Relaxed structures: P3121 BeF2(10-10) on Pnma ScAlO3(110)

2 cells of BeF2(10-10) on 1 of ScAlO3(110), with [0001] along [001]; the film is strained by −3.3% and −3.7% in the plane and +2.5% along its normal. The learned potential PET-MAD placed the film on the substrate, for up to three pairs of terminations. DFT then relaxed up to 6 Å on each side of the interface, with the rest of the substrate held and the rest of the film rigid, and the same atoms of each slab alone.

The interface (18 Al, 30 Be, 60 F, 54 O and 18 Sc atoms), relaxed in r2SCAN+rVV10:
180
Lattice="4.9255 0 0 0 8.8816 0 0 0 53.76" pbc="T T F"
O 1.853 6.829 7.215
Sc 0.083 6.394 7.708
O 4.201 8.263 7.658
O 3.869 4.434 7.805
Al 2.651 7.757 8.467
Al 0.103 3.493 8.7
O 1.282 2.21 8.811
Sc 0.035 0.516 9.186
O 0.82 5.021 9.317
O 3.518 6.539 9.525
Sc 2.766 4.671 9.622
O 1.039 7.615 9.58
O 2.977 0.311 9.658
O 3.895 2.799 9.915
Al 2.361 1.868 10.48
Al 0.09 6.303 10.591
O 0.885 0.933 11.124
O 1.83 3.464 11.319
Sc 2.368 8.005 11.344
O 4.013 4.973 11.536
O 1.533 6.104 11.698
O 4.342 7.624 11.79
Sc 4.799 3.058 11.907
O 3.37 1.282 12.081
Al 2.453 4.769 12.616
Al 4.916 0.327 12.659
O 1.522 8.266 13.22
Sc 0.104 6.443 13.414
O 0.585 1.919 13.527
O 3.404 3.487 13.686
O 0.941 4.528 13.732
O 3.048 6.096 13.891
Sc 2.567 1.573 14.004
O 3.984 8.63 14.197
Al 0 3.24 14.765
Al 2.463 7.68 14.765
O 0.941 6.73 15.333
Sc 2.359 4.907 15.526
O 1.878 0.383 15.639
O 3.984 1.951 15.798
O 1.522 2.992 15.844
O 4.34 4.56 16.003
Sc 4.822 0.036 16.116
O 3.404 7.094 16.309
Al 2.463 1.703 16.877
Al 0 6.144 16.877
O 1.522 5.194 17.445
Sc 0.104 3.37 17.638
O 0.585 7.729 17.751
O 3.404 0.415 17.911
O 0.941 1.456 17.956
O 3.048 3.023 18.115
Sc 2.567 7.382 18.229
O 3.984 5.558 18.422
Al 0 0.167 18.989
Al 2.463 4.608 18.989
O 0.941 3.658 19.557
Sc 2.359 1.834 19.75
O 1.878 6.193 19.864
O 3.984 7.76 20.023
O 1.522 8.802 20.068
O 4.34 1.488 20.228
Sc 4.822 5.846 20.341
O 3.404 4.022 20.534
Al 0 3.078 21.097
Al 2.476 7.521 21.101
O 1.54 2.118 21.677
Sc 0.147 0.342 21.877
O 0.575 4.665 21.962
O 3.38 6.195 22.111
O 0.936 7.292 22.173
Sc 2.538 4.272 22.446
O 3.1 8.832 22.379
O 4.015 2.531 22.646
Al 4.88 5.971 23.174
Al 2.56 1.538 23.302
O 1.08 0.546 23.853
Sc 2.283 7.581 23.954
O 1.867 3.106 24.09
O 1.448 5.707 24.223
O 3.913 4.686 24.28
O 4.274 7.269 24.367
Sc 4.82 2.872 24.608
O 3.703 1.162 24.797
Al 4.88 8.765 25.182
Al 2.355 4.541 25.344
O 1.373 7.864 25.877
Sc 4.887 6.021 26.077
O 0.772 4.083 26.252
F 2.997 3.195 26.469
O 2.933 5.891 26.468
F 3.919 8.232 26.625
Be 2.506 7.399 26.904
Be 1.565 3.252 27.357
F 0.829 1.909 27.771
F 0.404 6.335 28
F 2.397 7.836 28.407
F 2.053 3.899 28.657
Be 0.116 1.413 29.121
F 4.661 8.813 29.088
F 4.489 4.393 29.201
F 3.684 2.134 29.363
Be 0.087 5.827 29.402
Be 3.247 3.595 29.595
Be 3.394 8.025 29.571
F 3.891 6.651 30.054
F 1.043 1.648 30.343
F 1.307 5.877 30.32
F 2.748 8.736 30.77
F 2.836 3.98 31.029
Be 1.629 0.686 31.425
Be 1.743 4.989 31.49
F 0.548 4.152 31.983
F 0.547 8.606 31.97
F 2.218 1.474 32.618
F 2.218 5.915 32.618
F 4.551 2.145 33.148
F 4.551 6.586 33.148
Be 0.081 3.594 33.328
Be 0.081 8.035 33.328
Be 3.33 1.374 33.683
Be 3.33 5.815 33.683
F 3.782 4.364 33.858
F 3.782 8.804 33.858
F 1.192 3.697 34.395
F 1.192 8.138 34.395
F 2.85 1.917 35.036
F 2.85 6.358 35.036
Be 1.709 2.819 35.551
Be 1.709 7.26 35.551
F 0.576 1.905 36.067
F 0.576 6.346 36.067
F 2.218 3.695 36.711
F 2.218 8.136 36.711
F 4.551 4.365 37.24
F 4.551 8.806 37.24
Be 0.081 1.373 37.421
Be 0.081 5.814 37.421
Be 3.33 3.595 37.775
Be 3.33 8.036 37.775
F 3.782 2.143 37.951
F 3.782 6.584 37.951
F 1.192 1.476 38.488
F 1.192 5.917 38.488
F 2.85 4.138 39.129
F 2.85 8.579 39.129
Be 1.709 0.598 39.644
Be 1.709 5.039 39.644
F 0.576 4.125 40.16
F 0.576 8.566 40.16
F 2.218 1.474 40.803
F 2.218 5.915 40.803
F 4.551 2.145 41.333
F 4.551 6.586 41.333
Be 0.099 3.595 41.517
Be 0.099 8.035 41.517
Be 3.324 1.364 41.868
Be 3.324 5.805 41.868
F 3.797 4.358 42.056
F 3.797 8.799 42.056
F 1.231 3.744 42.562
F 1.231 8.185 42.562
F 2.764 1.859 43.213
F 2.764 6.3 43.213
Be 1.731 2.878 43.74
Be 1.731 7.319 43.74
F 0.496 2.256 44.388
F 0.496 6.697 44.388
F 2.462 3.72 44.826
F 2.462 8.16 44.826
F 4.576 0.333 45.605
F 4.576 4.774 45.605
Be 3.612 3.681 45.761
Be 3.612 8.122 45.761
Be 0.405 1.668 45.873
Be 0.405 6.109 45.873
F 1.69 1.554 46.518
F 4.186 2.565 46.543
F 1.69 5.995 46.518
F 4.186 7.006 46.543

The strained slab of P3121 BeF2(10-10) alone (30 Be and 60 F atoms), relaxed in r2SCAN+rVV10:
90
Lattice="4.9255 0 0 0 8.8816 0 0 0 33.6" pbc="T T F"
F 2.536 6.96 6.733
F 2.975 1.955 7.252
Be 1.782 7.25 7.865
Be 1.988 2.572 8.024
F 0.672 1.954 8.426
F 0.635 6.416 8.405
F 2.274 3.808 8.888
F 2.205 8.272 8.928
F 4.617 4.408 9.608
F 4.573 8.842 9.592
Be 0.05 1.432 9.729
Be 0.064 5.89 9.73
Be 3.329 3.685 10.021
Be 3.291 8.109 10.015
F 3.674 6.618 10.108
F 3.693 2.192 10.151
F 1.087 1.576 10.876
F 1.082 6.049 10.885
F 2.776 4.217 11.352
F 2.781 8.633 11.368
Be 1.66 0.64 11.961
Be 1.654 5.095 11.958
F 0.549 4.154 12.49
F 0.549 8.59 12.492
F 2.217 1.474 13.133
F 2.217 5.915 13.133
F 4.55 2.145 13.663
F 4.55 6.585 13.663
Be 0.08 3.594 13.844
Be 0.08 8.034 13.844
Be 3.329 1.374 14.198
Be 3.329 5.815 14.198
F 3.781 4.364 14.373
F 3.781 8.804 14.373
F 1.191 3.697 14.911
F 1.191 8.137 14.911
F 2.849 1.917 15.552
F 2.849 6.358 15.552
Be 1.708 2.819 16.067
Be 1.708 7.259 16.067
F 0.575 1.905 16.582
F 0.575 6.346 16.582
F 2.217 3.695 17.226
F 2.217 8.136 17.226
F 4.55 4.365 17.756
F 4.55 8.806 17.756
Be 0.08 1.373 17.936
Be 0.08 5.814 17.936
Be 3.329 3.595 18.291
Be 3.329 8.036 18.291
F 3.781 2.143 18.466
F 3.781 6.584 18.466
F 1.191 1.476 19.004
F 1.191 5.917 19.004
F 2.849 4.138 19.645
F 2.849 8.578 19.645
Be 1.708 0.598 20.159
Be 1.708 5.039 20.159
F 0.575 4.125 20.675
F 0.575 8.566 20.675
F 2.217 1.474 21.319
F 2.217 5.915 21.319
F 4.55 2.145 21.848
F 4.55 6.585 21.848
Be 0.098 3.594 22.032
Be 0.098 8.035 22.032
Be 3.323 1.364 22.384
Be 3.323 5.805 22.384
F 3.796 4.358 22.571
F 3.796 8.799 22.571
F 1.23 3.744 23.078
F 1.23 8.185 23.078
F 2.763 1.859 23.728
F 2.763 6.3 23.728
Be 1.73 2.878 24.255
Be 1.73 7.318 24.255
F 0.495 2.256 24.904
F 0.495 6.697 24.904
F 2.461 3.719 25.341
F 2.461 8.16 25.341
F 4.575 0.333 26.121
F 4.575 4.774 26.121
Be 3.611 3.681 26.276
Be 3.611 8.122 26.276
Be 0.404 1.668 26.389
Be 0.404 6.109 26.389
F 1.689 1.554 27.034
F 1.689 5.995 27.034
F 4.185 2.565 27.059
F 4.185 7.006 27.059

The interface (18 Al, 30 Be, 60 F, 54 O and 18 Sc atoms), relaxed in r2SCAN+rVV10:
180
Lattice="4.9255 0 0 0 8.8816 0 0 0 53.76" pbc="T T F"
O 2.222 8.846 7.045
Sc 2.658 1.879 7.229
O 4.632 1.795 7.391
O 3.269 3.928 7.662
Al 4.838 3.369 8.385
Al 2.444 7.834 8.415
O 1.549 2.369 8.879
O 0.601 4.911 9.018
Sc 0.146 0.689 9.113
O 3.297 6.521 9.222
O 0.899 7.657 9.284
Sc 2.523 4.582 9.439
O 3.107 0.279 9.504
O 4.035 2.71 9.884
Al 4.898 6.27 10.193
Al 2.482 1.861 10.466
O 0.993 0.883 10.972
O 1.874 3.455 11.223
Sc 2.352 7.919 11.176
O 3.973 5.014 11.329
O 1.473 6.071 11.412
O 4.327 7.622 11.567
Sc 4.834 3.153 11.754
O 3.418 1.281 11.945
Al 2.46 4.788 12.418
Al 4.923 0.325 12.474
O 1.522 8.266 13.028
Sc 0.104 6.443 13.221
O 0.585 1.919 13.335
O 3.404 3.487 13.494
O 0.941 4.528 13.539
O 3.048 6.096 13.699
Sc 2.567 1.573 13.812
O 3.984 8.63 14.005
Al 0 3.24 14.573
Al 2.463 7.68 14.573
O 0.941 6.73 15.141
Sc 2.359 4.907 15.334
O 1.878 0.383 15.447
O 3.984 1.951 15.606
O 1.522 2.992 15.652
O 4.34 4.56 15.811
Sc 4.822 0.036 15.924
O 3.404 7.094 16.117
Al 2.463 1.703 16.685
Al 0 6.144 16.685
O 1.522 5.194 17.253
Sc 0.104 3.37 17.446
O 0.585 7.729 17.559
O 3.404 0.415 17.719
O 0.941 1.456 17.764
O 3.048 3.023 17.923
Sc 2.567 7.382 18.036
O 3.984 5.558 18.23
Al 0 0.167 18.797
Al 2.463 4.608 18.797
O 0.941 3.658 19.365
Sc 2.359 1.834 19.558
O 1.878 6.193 19.672
O 3.984 7.76 19.831
O 1.522 8.802 19.876
O 4.34 1.488 20.035
Sc 4.822 5.846 20.149
O 3.404 4.022 20.342
Al 0.006 3.067 20.899
Al 2.47 7.501 20.933
O 1.519 2.116 21.455
Sc 0.106 0.258 21.655
O 0.601 4.649 21.791
O 3.459 6.203 21.93
O 0.965 7.269 22.005
Sc 2.573 4.349 22.184
O 3.054 8.832 22.156
O 3.966 2.472 22.413
Al 2.466 1.53 22.958
Al 0.038 5.995 23.143
O 0.921 0.651 23.565
O 1.881 3.123 23.872
Sc 2.419 7.689 23.865
O 1.675 5.753 24.044
O 4.085 4.585 24.094
O 4.348 7.357 24.238
Sc 4.868 2.638 24.259
O 3.391 1.015 24.588
Al 2.514 4.484 24.903
Al 0.029 8.833 25.147
O 1.707 8.209 25.774
O 0.422 1.625 25.983
Sc 2.333 1.472 26.322
O 2.612 3.61 26.391
F 4.479 7.967 26.739
F 1.28 5.769 26.889
Be 1.051 7.358 26.953
Be 2.186 4.571 27.562
F 2.956 1.121 28.182
F 3.356 5.35 28.22
F 1.405 7.693 28.449
F 1.408 3.762 28.617
F 4.092 2.987 29.404
Be 3.748 1.483 29.453
F 4.058 7.408 29.483
F 0.177 0.735 29.564
Be 3.726 5.919 29.599
Be 0.501 8.108 29.642
Be 0.451 3.745 29.821
F 0.045 5.189 30.151
F 2.601 5.742 30.62
F 2.861 1.238 30.694
F 1.095 3.058 31.026
F 1.098 7.71 31.017
Be 2.211 2.223 31.692
Be 2.117 6.745 31.687
F 3.276 3.207 32.224
F 3.267 7.625 32.233
F 1.587 1.452 32.867
F 1.587 5.892 32.867
F 4.179 0.781 33.396
F 4.179 5.222 33.396
Be 3.724 3.773 33.577
Be 3.724 8.214 33.577
Be 0.475 1.552 33.931
Be 0.475 5.992 33.931
F 0.023 3.003 34.107
F 0.023 7.444 34.107
F 2.613 3.67 34.644
F 2.613 8.111 34.644
F 0.955 1.009 35.285
F 0.955 5.45 35.285
Be 2.096 0.107 35.8
Be 2.096 4.548 35.8
F 3.229 1.021 36.315
F 3.229 5.462 36.315
F 1.587 3.672 36.959
F 1.587 8.113 36.959
F 4.179 3.002 37.489
F 4.179 7.442 37.489
Be 3.724 1.553 37.669
Be 3.724 5.994 37.669
Be 0.475 3.772 38.024
Be 0.475 8.213 38.024
F 0.023 0.783 38.199
F 0.023 5.224 38.199
F 2.613 1.45 38.737
F 2.613 5.891 38.737
F 0.955 3.229 39.378
F 0.955 7.67 39.378
Be 2.096 2.328 39.892
Be 2.096 6.768 39.892
F 3.229 3.241 40.408
F 3.229 7.682 40.408
F 1.587 1.452 41.052
F 1.587 5.892 41.052
F 4.179 0.781 41.581
F 4.179 5.222 41.581
Be 3.706 3.772 41.766
Be 3.706 8.213 41.766
Be 0.481 1.562 42.117
Be 0.481 6.003 42.117
F 0.008 3.009 42.304
F 0.008 7.449 42.304
F 2.574 3.623 42.811
F 2.574 8.064 42.811
F 1.041 1.067 43.461
F 1.041 5.508 43.461
Be 2.074 0.048 43.988
Be 2.074 4.489 43.988
F 3.309 0.67 44.637
F 3.309 5.111 44.637
F 1.343 3.647 45.075
F 1.343 8.088 45.075
F 4.155 2.593 45.854
F 4.155 7.034 45.854
Be 0.193 3.685 46.009
Be 0.193 8.126 46.009
Be 3.4 1.258 46.122
Be 3.4 5.699 46.122
F 4.545 0.361 46.792
F 2.115 1.372 46.767
F 4.545 4.801 46.792
F 2.115 5.813 46.767

The interface (18 Al, 30 Be, 60 F, 54 O and 18 Sc atoms), relaxed in r2SCAN+rVV10:
180
Lattice="4.9255 0 0 0 8.8816 0 0 0 53.76" pbc="T T F"
O 2.222 8.846 6.785
Sc 2.658 1.879 6.969
O 4.632 1.795 7.131
O 3.269 3.928 7.403
Al 4.838 3.369 8.125
Al 2.444 7.834 8.155
O 1.549 2.369 8.62
O 0.601 4.911 8.758
Sc 0.146 0.689 8.853
O 3.297 6.521 8.962
O 0.899 7.657 9.024
O 3.107 0.279 9.244
Sc 2.523 4.582 9.179
O 4.035 2.71 9.624
Al 4.898 6.27 9.933
Al 2.482 1.861 10.206
O 0.993 0.883 10.712
Sc 2.352 7.919 10.916
O 1.874 3.455 10.963
O 3.973 5.014 11.069
O 1.473 6.071 11.152
O 4.327 7.622 11.307
Sc 4.834 3.153 11.494
O 3.418 1.281 11.686
Al 4.923 0.325 12.214
Al 2.46 4.788 12.159
O 1.522 8.266 12.768
Sc 0.104 6.443 12.962
O 0.585 1.919 13.075
O 3.404 3.487 13.234
O 0.941 4.528 13.28
O 3.048 6.096 13.439
Sc 2.567 1.573 13.552
O 3.984 8.63 13.745
Al 0 3.24 14.313
Al 2.463 7.68 14.313
O 0.941 6.73 14.881
Sc 2.359 4.907 15.074
O 1.878 0.383 15.187
O 3.984 1.951 15.347
O 1.522 2.992 15.392
O 4.34 4.56 15.551
Sc 4.822 0.036 15.664
O 3.404 7.094 15.858
Al 2.463 1.703 16.425
Al 0 6.144 16.425
O 1.522 5.194 16.993
Sc 0.104 3.37 17.186
O 0.585 7.729 17.3
O 3.404 0.415 17.459
O 0.941 1.456 17.504
O 3.048 3.023 17.663
Sc 2.567 7.382 17.777
O 3.984 5.558 17.97
Al 0 0.167 18.538
Al 2.463 4.608 18.538
O 0.941 3.658 19.105
Sc 2.359 1.834 19.299
O 1.878 6.193 19.412
O 3.984 7.76 19.571
O 1.522 8.802 19.616
O 4.34 1.488 19.776
Sc 4.822 5.846 19.889
O 3.404 4.022 20.082
Al 4.924 3.072 20.608
Al 2.471 7.491 20.688
O 1.507 2.126 21.165
Sc 0.097 0.246 21.342
O 0.595 4.604 21.667
O 3.471 6.214 21.672
O 0.954 7.258 21.752
O 3.047 8.828 21.844
Sc 2.601 4.383 22.042
O 3.956 2.503 22.09
Al 2.481 1.537 22.624
Al 0.004 6.133 22.948
O 0.899 0.638 23.183
O 2.054 3.06 23.64
Sc 0.077 3.074 23.707
Sc 2.319 7.85 23.675
O 4.001 4.802 23.918
O 1.615 5.885 23.932
O 4.273 7.467 24.034
O 3.196 0.845 24.206
Al 4.83 0.224 24.664
Al 2.661 5.049 25.081
O 0.153 1.977 25.287
Sc 2.111 1.856 25.628
O 1.325 8.547 25.679
O 2.054 3.82 26.154
F 3.329 6.14 26.327
F 3.421 1.219 27.008
F 0.707 5.597 27.276
Be 1.178 8.519 27.274
Be 1.179 4.118 27.429
F 0.939 1.21 27.63
Be 4.313 6.341 27.579
F 4.744 3.34 27.742
F 4.769 7.807 27.701
Be 4.466 1.834 27.952
F 2.239 8.264 28.435
F 2.039 3.869 28.689
F 3.696 5.781 28.865
F 3.925 1.33 29.305
Be 2.76 0.307 29.624
Be 2.698 4.869 29.644
F 1.625 1.195 30.2
F 1.585 5.784 30.188
F 3.359 4.055 30.769
F 3.318 8.297 30.764
F 0.734 3.298 31.354
F 0.736 7.776 31.4
Be 1.143 1.821 31.523
Be 1.142 6.313 31.554
Be 4.429 4.08 31.883
Be 4.389 8.507 31.869
F 4.807 1.092 32.04
F 4.852 5.539 32.093
F 2.264 1.726 32.582
F 2.264 6.167 32.582
F 3.922 3.506 33.223
F 3.922 7.946 33.223
Be 2.78 2.604 33.737
Be 2.78 7.045 33.737
F 1.647 3.518 34.253
F 1.647 7.959 34.253
F 3.29 1.728 34.897
F 3.29 6.169 34.897
F 0.697 1.058 35.427
F 0.697 5.498 35.427
Be 1.153 4.05 35.607
Be 1.153 8.49 35.607
Be 4.402 1.828 35.962
Be 4.402 6.269 35.962
F 4.854 3.28 36.137
F 4.854 7.721 36.137
F 2.264 3.947 36.675
F 2.264 8.387 36.675
F 3.922 1.285 37.316
F 3.922 5.726 37.316
Be 2.78 0.384 37.83
Be 2.78 4.825 37.83
F 1.647 1.298 38.346
F 1.647 5.738 38.346
F 3.29 3.948 38.99
F 3.29 8.389 38.99
F 0.697 3.278 39.519
F 0.697 7.719 39.519
Be 1.153 1.829 39.7
Be 1.153 6.27 39.7
Be 4.402 4.048 40.054
Be 4.402 8.489 40.054
F 4.854 1.059 40.23
F 4.854 5.5 40.23
F 2.264 1.726 40.767
F 2.264 6.167 40.767
F 3.927 3.502 41.411
F 3.927 7.942 41.411
Be 2.82 2.561 41.935
Be 2.82 7.002 41.935
F 1.703 3.446 42.547
F 1.703 7.887 42.547
F 3.393 1.606 43.011
F 3.393 6.047 43.011
F 0.792 1.013 43.789
F 0.792 5.454 43.789
Be 1.164 3.962 43.888
Be 1.164 8.402 43.888
Be 4.415 1.761 44.16
Be 4.415 6.201 44.16
F 4.804 3.234 44.305
F 4.804 7.675 44.305
F 2.232 3.824 45.002
F 2.232 8.265 45.002
F 3.807 1.259 45.482
F 3.807 5.7 45.482
Be 2.579 0.524 45.964
Be 2.579 4.965 45.964
F 1.711 0.96 46.97
F 1.711 5.401 46.97

The strained slab of P3121 BeF2(10-10) alone (30 Be and 60 F atoms), relaxed in r2SCAN+rVV10:
90
Lattice="4.9255 0 0 0 8.8816 0 0 0 34.56" pbc="T T F"
F 1.571 7.564 6.909
F 3.104 0.894 7.314
Be 0.42 6.726 7.406
F 0.663 5.253 7.577
F 0.68 0.86 7.687
Be 1.94 8.851 7.741
F 4.114 7.305 7.783
F 4.466 2.991 8.025
Be 4.283 1.449 8.163
Be 0.196 4.221 8.675
F 2.103 8.379 9.213
F 1.535 3.866 9.428
F 3.976 4.893 9.511
F 3.948 1.136 9.658
Be 2.788 0.324 10.317
Be 2.64 4.587 10.284
F 1.894 5.844 10.818
F 1.725 1.3 10.87
F 3.165 3.804 11.529
F 3.337 8.331 11.459
F 0.656 3.254 12.004
F 0.755 7.735 12.037
Be 1.219 6.279 12.14
Be 1.165 1.821 12.196
Be 4.351 4.023 12.514
F 4.85 5.487 12.513
Be 4.423 8.472 12.547
F 4.848 1.052 12.698
F 2.265 1.728 13.271
F 2.265 6.169 13.271
F 3.923 3.508 13.912
F 3.923 7.949 13.912
Be 2.781 2.606 14.427
Be 2.781 7.047 14.427
F 1.648 3.52 14.942
F 1.648 7.961 14.942
F 3.291 1.73 15.586
F 3.291 6.171 15.586
F 0.698 1.06 16.116
F 0.698 5.501 16.116
Be 1.154 4.052 16.296
Be 1.154 8.492 16.296
Be 4.403 1.83 16.651
Be 4.403 6.271 16.651
F 4.855 3.282 16.826
F 4.855 7.723 16.826
F 2.265 3.949 17.364
F 2.265 8.389 17.364
F 3.923 1.287 18.005
F 3.923 5.728 18.005
Be 2.781 0.386 18.519
Be 2.781 4.827 18.519
F 1.648 1.3 19.035
F 1.648 5.74 19.035
F 3.291 3.951 19.679
F 3.291 8.391 19.679
F 0.698 3.28 20.208
F 0.698 7.721 20.208
Be 1.154 1.831 20.389
Be 1.154 6.272 20.389
Be 4.403 4.051 20.744
Be 4.403 8.491 20.744
F 4.855 1.061 20.919
F 4.855 5.502 20.919
F 2.265 1.728 21.456
F 2.265 6.169 21.456
F 3.928 3.504 22.1
F 3.928 7.944 22.1
Be 2.821 2.563 22.625
Be 2.821 7.004 22.625
F 1.703 3.448 23.237
F 1.703 7.889 23.237
F 3.394 1.609 23.7
F 3.394 6.049 23.7
F 0.793 1.016 24.479
F 0.793 5.456 24.479
Be 1.164 3.964 24.578
Be 1.164 8.405 24.578
Be 4.415 1.763 24.849
Be 4.415 6.204 24.849
F 4.805 3.236 24.994
F 4.805 7.677 24.994
F 2.233 3.826 25.691
F 2.233 8.267 25.691
F 3.808 1.261 26.171
F 3.808 5.702 26.171
Be 2.579 0.526 26.653
Be 2.579 4.967 26.653
F 1.712 0.962 27.659
F 1.712 5.403 27.659
